Relaxed structures: P42/mnm CrO2(110) on Im-3m V(100)

1 cell of CrO2(110) on 2 of V(100), with [001] along [001]; the film is strained by +2.2% and −4.4% in the plane and +1.2% along its normal. The learned potential PET-MAD placed the film on the substrate, for up to three pairs of terminations. DFT then relaxed up to 6 Å on each side of the interface, with the rest of the substrate held and the rest of the film rigid, and the same atoms of each slab alone.

The interface (8 Cr, 16 O and 16 V atoms), relaxed in r2SCAN+rVV10:
40
Lattice="2.9789 0 0 0 5.9578 0 0 0 36" pbc="T T F"
V 1.486 1.482 6.549
V 1.486 4.461 6.549
V 2.978 2.973 7.885
V 2.978 5.952 7.885
V 1.489 1.487 9.384
V 1.489 4.466 9.384
V 0 2.977 10.909
V 0 5.956 10.909
V 1.49 1.492 12.354
V 1.489 4.471 12.375
V 2.976 0 13.86
V 2.976 2.995 13.86
V 1.482 1.501 15.27
V 1.482 4.48 15.408
V 2.97 0.056 16.823
V 2.97 2.952 16.822
O 1.474 1.503 17.39
O 0.001 3.289 18.763
O 0.001 5.676 18.764
Cr 1.49 4.483 18.979
Cr 0.016 1.504 19.238
O 1.504 1.505 20.292
O 1.496 4.482 20.857
Cr 0.004 4.484 22.139
O 0.009 0.338 22.161
Cr 1.499 1.505 22.236
O 0.009 2.672 22.16
O 1.499 4.484 23.371
O 1.499 1.505 24.035
Cr 0.01 1.505 25.279
O 0.01 3.308 25.279
Cr 1.499 4.484 25.279
O 0.01 5.659 25.279
O 1.499 1.505 26.524
O 1.499 4.484 27.188
O 0.01 0.329 28.432
Cr 1.499 1.505 28.432
O 0.01 2.681 28.432
Cr 0.01 4.484 28.432
O 1.499 4.484 29.677

The strained slab of P42/mnm CrO2(110) alone (8 Cr and 16 O atoms), relaxed in r2SCAN+rVV10:
24
Lattice="2.9789 0 0 0 5.9578 0 0 0 25.6" pbc="T T F"
O 1.445 1.513 6.936
Cr 2.797 1.512 7.97
O 0.001 3.341 8.058
O 0.001 5.639 8.059
Cr 1.501 4.49 8.309
O 1.51 1.512 9.353
O 1.518 4.49 10.069
O 0.035 0.346 11.245
Cr 1.53 1.512 11.214
O 0.035 2.678 11.245
Cr 0.027 4.491 11.309
O 1.521 4.491 12.468
O 1.521 1.512 13.132
Cr 0.032 1.512 14.376
O 0.032 3.315 14.376
Cr 1.521 4.491 14.376
O 0.032 5.666 14.376
O 1.521 1.512 15.621
O 1.521 4.491 16.285
O 0.032 0.336 17.529
Cr 1.521 1.512 17.529
O 0.032 2.688 17.529
Cr 0.032 4.491 17.529
O 1.521 4.491 18.774
